Relaxed structures from a DFT study of CCHC adsorbed on Rh(211) precovered with 19.7 O per nm²

They can include metastable forms and reference structures, such as a clean host or a free molecule. Learned potentials proposed many of the starting structures, and made any amorphous part.

A slab (C3HO21Rh72), relaxed in rev-vdW-DF2 with the first 36 atoms held:
97
Lattice="10.4379 0 0 -2.0876 10.227 0 0 0 25" pbc="T T F"
Rh 9.394 0.852 6
Rh 7.307 2.557 6
Rh 5.219 4.261 6
Rh 3.131 5.966 6
Rh 1.044 7.67 6
Rh -1.044 9.375 6
Rh 3.479 0 6.778
Rh 1.392 1.704 6.778
Rh -0.696 3.409 6.778
Rh 7.654 5.114 6.778
Rh 5.567 6.818 6.778
Rh 3.479 8.523 6.778
Rh 5.915 0.852 7.556
Rh 3.827 2.557 7.556
Rh 1.74 4.261 7.556
Rh -0.348 5.966 7.556
Rh 8.002 7.67 7.556
Rh 5.915 9.375 7.556
Rh 0 0 8.334
Rh 8.35 1.704 8.334
Rh 6.263 3.409 8.334
Rh 4.175 5.114 8.334
Rh 2.088 6.818 8.334
Rh 0 8.523 8.334
Rh 2.436 0.852 9.112
Rh 0.348 2.557 9.112
Rh 8.698 4.261 9.112
Rh 6.611 5.966 9.112
Rh 4.523 7.67 9.112
Rh 2.436 9.375 9.112
Rh 6.959 0 9.89
Rh 4.871 1.704 9.89
Rh 2.783 3.409 9.89
Rh 0.696 5.114 9.89
Rh -1.392 6.818 9.89
Rh 6.959 8.523 9.89
Rh 7.313 2.572 10.624
Rh 3.141 5.974 10.643
Rh -1.024 9.376 10.63
Rh 9.405 0.865 10.666
Rh 5.236 4.268 10.655
Rh 1.055 7.681 10.653
Rh 1.399 1.71 11.431
Rh -0.69 3.423 11.428
Rh 7.664 5.116 11.442
Rh 3.486 8.543 11.429
Rh 1.398 10.225 11.442
Rh 5.576 6.829 11.47
Rh 5.907 0.874 12.157
Rh 3.805 2.554 12.176
Rh 1.765 4.298 12.154
Rh -0.35 5.959 12.184
Rh 8.02 7.69 12.152
Rh 5.949 9.421 12.152
Rh 8.268 1.784 12.918
Rh 4.181 5.108 12.941
Rh -1.977 10.153 12.934
Rh 6.251 3.383 13.004
Rh 2.099 6.842 12.97
Rh 0.033 8.514 13.018
Rh 0.309 2.54 14.028
O 5.585 0.556 14.082
O 3.558 2.237 14.13
O -0.698 5.66 14.133
Rh 6.466 5.847 14.145
O 7.721 7.364 14.082
O 5.753 9.23 14.133
O 9.526 1.006 14.187
O 1.577 4.137 14.152
Rh 4.548 7.628 14.161
Rh 2.31 9.175 14.342
O 5.248 4.342 14.443
O 3.314 6.147 14.394
Rh 2.231 0.723 14.473
Rh 8.569 4.027 14.525
O 1.096 7.653 14.502
O -1.015 9.379 14.525
O 7.332 2.486 14.581
Rh 6.944 0.223 15.599
Rh 6.873 8.393 15.606
O 3.807 8.749 15.628
O 3.667 0.189 15.736
C 1.518 2.132 15.717
Rh 2.906 3.498 15.653
C -0.343 3.62 15.745
Rh 0.657 5.287 15.663
O 7.646 5.358 15.687
Rh 4.866 1.747 15.751
Rh 8.97 6.829 15.779
C 0.182 2.361 16.183
H 9.975 1.542 16.539
O 2.158 4.862 16.741
O 6.307 9.863 16.655
O 6.197 1.238 17.001
O 4.13 2.95 17.004
O -0.162 6.34 17.033
O 8.031 7.919 17.004

A slab (C3HO21Rh72), relaxed in rev-vdW-DF2 with the first 36 atoms held:
97
Lattice="10.4379 0 0 -2.0876 10.227 0 0 0 25" pbc="T T F"
Rh 9.394 0.852 6
Rh 7.307 2.557 6
Rh 5.219 4.261 6
Rh 3.131 5.966 6
Rh 1.044 7.67 6
Rh -1.044 9.375 6
Rh 3.479 0 6.778
Rh 1.392 1.704 6.778
Rh -0.696 3.409 6.778
Rh 7.654 5.114 6.778
Rh 5.567 6.818 6.778
Rh 3.479 8.523 6.778
Rh 5.915 0.852 7.556
Rh 3.827 2.557 7.556
Rh 1.74 4.261 7.556
Rh -0.348 5.966 7.556
Rh 8.002 7.67 7.556
Rh 5.915 9.375 7.556
Rh 0 0 8.334
Rh 8.35 1.704 8.334
Rh 6.263 3.409 8.334
Rh 4.175 5.114 8.334
Rh 2.088 6.818 8.334
Rh 0 8.523 8.334
Rh 2.436 0.852 9.112
Rh 0.348 2.557 9.112
Rh 8.698 4.261 9.112
Rh 6.611 5.966 9.112
Rh 4.523 7.67 9.112
Rh 2.436 9.375 9.112
Rh 6.959 0 9.89
Rh 4.871 1.704 9.89
Rh 2.783 3.409 9.89
Rh 0.696 5.114 9.89
Rh -1.392 6.818 9.89
Rh 6.959 8.523 9.89
Rh 7.302 2.571 10.622
Rh 3.141 5.981 10.64
Rh -1.03 9.382 10.627
Rh 9.403 0.868 10.662
Rh 5.229 4.271 10.659
Rh 1.053 7.689 10.668
Rh 1.401 1.716 11.431
Rh -0.688 3.418 11.422
Rh 5.57 6.837 11.435
Rh 3.488 8.533 11.444
Rh 3.484 0.003 11.453
Rh 7.656 5.121 11.459
Rh 1.779 4.301 12.144
Rh 8.033 7.685 12.134
Rh 5.911 0.871 12.159
Rh 3.813 2.545 12.192
Rh -0.349 5.958 12.168
Rh 5.945 9.407 12.162
Rh 8.251 1.781 12.918
Rh -1.995 10.167 12.917
Rh 6.268 3.404 12.981
Rh 4.185 5.115 12.968
Rh 2.1 6.84 12.979
Rh 0.005 8.531 13.031
Rh 0.255 2.53 14.025
O 5.63 0.565 14.089
O 1.517 4.104 14.089
O -0.605 5.623 14.115
O 7.86 7.274 14.06
O 5.785 9.135 14.148
O 9.484 0.985 14.194
O 3.534 2.277 14.191
Rh 6.557 5.787 14.156
Rh 4.484 7.559 14.269
Rh 2.299 9.212 14.296
O 5.291 4.337 14.438
O 3.236 6.074 14.442
Rh 2.201 0.747 14.51
Rh 8.579 4.104 14.501
O 1.1 7.7 14.472
O 7.329 2.581 14.561
O -1.105 9.42 14.56
Rh 7.002 0.155 15.599
O 5.869 7.013 15.593
Rh 7.185 8.502 15.567
O 3.754 8.788 15.639
O 3.675 0.22 15.726
Rh 4.922 1.741 15.694
C 1.447 2.124 15.735
Rh 2.765 3.56 15.674
Rh 8.95 6.562 15.698
C -0.416 3.583 15.759
Rh 0.701 5.179 15.776
C 0.106 2.327 16.204
H 9.907 1.504 16.561
O 6.433 9.884 16.615
O 6.254 1.252 16.946
O 4.142 3 16.856
O 8.308 7.822 16.927
O 2.038 4.702 17.024
O -0.256 6.149 17.084

A slab (O21Rh72), relaxed in rev-vdW-DF2 with the first 36 atoms held:
93
Lattice="10.4379 0 0 -2.0876 10.227 0 0 0 25" pbc="T T F"
Rh 9.394 0.852 6
Rh 7.307 2.557 6
Rh 5.219 4.261 6
Rh 3.131 5.966 6
Rh 1.044 7.67 6
Rh -1.044 9.375 6
Rh 3.479 0 6.778
Rh 1.392 1.704 6.778
Rh -0.696 3.409 6.778
Rh 7.654 5.114 6.778
Rh 5.567 6.818 6.778
Rh 3.479 8.523 6.778
Rh 5.915 0.852 7.556
Rh 3.827 2.557 7.556
Rh 1.74 4.261 7.556
Rh -0.348 5.966 7.556
Rh 8.002 7.67 7.556
Rh 5.915 9.375 7.556
Rh 0 0 8.334
Rh 8.35 1.704 8.334
Rh 6.263 3.409 8.334
Rh 4.175 5.114 8.334
Rh 2.088 6.818 8.334
Rh 0 8.523 8.334
Rh 2.436 0.852 9.112
Rh 0.348 2.557 9.112
Rh 8.698 4.261 9.112
Rh 6.611 5.966 9.112
Rh 4.523 7.67 9.112
Rh 2.436 9.375 9.112
Rh 6.959 0 9.89
Rh 4.871 1.704 9.89
Rh 2.783 3.409 9.89
Rh 0.696 5.114 9.89
Rh -1.392 6.818 9.89
Rh 6.959 8.523 9.89
Rh 9.395 0.861 10.644
Rh 7.316 2.569 10.637
Rh 5.224 4.269 10.646
Rh 1.053 7.683 10.638
Rh -1.04 9.38 10.647
Rh 3.136 5.976 10.654
Rh 3.495 0.005 11.427
Rh 1.409 1.704 11.443
Rh -0.7 3.428 11.442
Rh 7.666 5.128 11.426
Rh 3.477 8.536 11.435
Rh 5.577 6.824 11.472
Rh 1.774 4.289 12.143
Rh -0.318 5.995 12.148
Rh 5.928 0.87 12.158
Rh 3.856 2.591 12.162
Rh 8.025 7.704 12.169
Rh 5.938 9.392 12.157
Rh 10.426 0.007 12.971
Rh 8.332 1.697 12.959
Rh 6.27 3.407 12.982
Rh 4.179 5.117 12.972
Rh 2.074 6.826 13.004
Rh 0.013 8.532 12.974
Rh 0.25 2.462 14.039
O 5.643 0.546 14.081
Rh 2.333 0.804 14.144
O 3.62 2.349 14.143
O 1.482 3.962 14.081
O -0.551 5.599 14.069
O 7.883 7.394 14.15
O 5.705 9.118 14.126
Rh 8.6 4.08 14.214
Rh 6.539 5.903 14.19
Rh 4.476 7.544 14.154
Rh 2.286 9.206 14.316
O 9.483 0.988 14.433
O 5.323 4.401 14.43
O 3.237 6.068 14.426
O -0.949 9.523 14.411
O 7.353 2.589 14.475
O 1.036 7.71 14.49
O 3.58 0.267 15.602
Rh 2.435 3.084 15.649
O 7.803 5.28 15.585
Rh 6.786 8.252 15.603
O 3.709 8.684 15.605
Rh 6.939 0.081 15.662
Rh 4.912 1.723 15.68
Rh 0.41 4.725 15.691
Rh -1.244 6.702 15.705
O 3.848 2.776 16.839
O 8.201 7.864 16.777
O 6.124 9.509 16.808
O 6.139 1.152 16.992
O 1.42 3.857 17.024
O -0.238 5.862 17.05
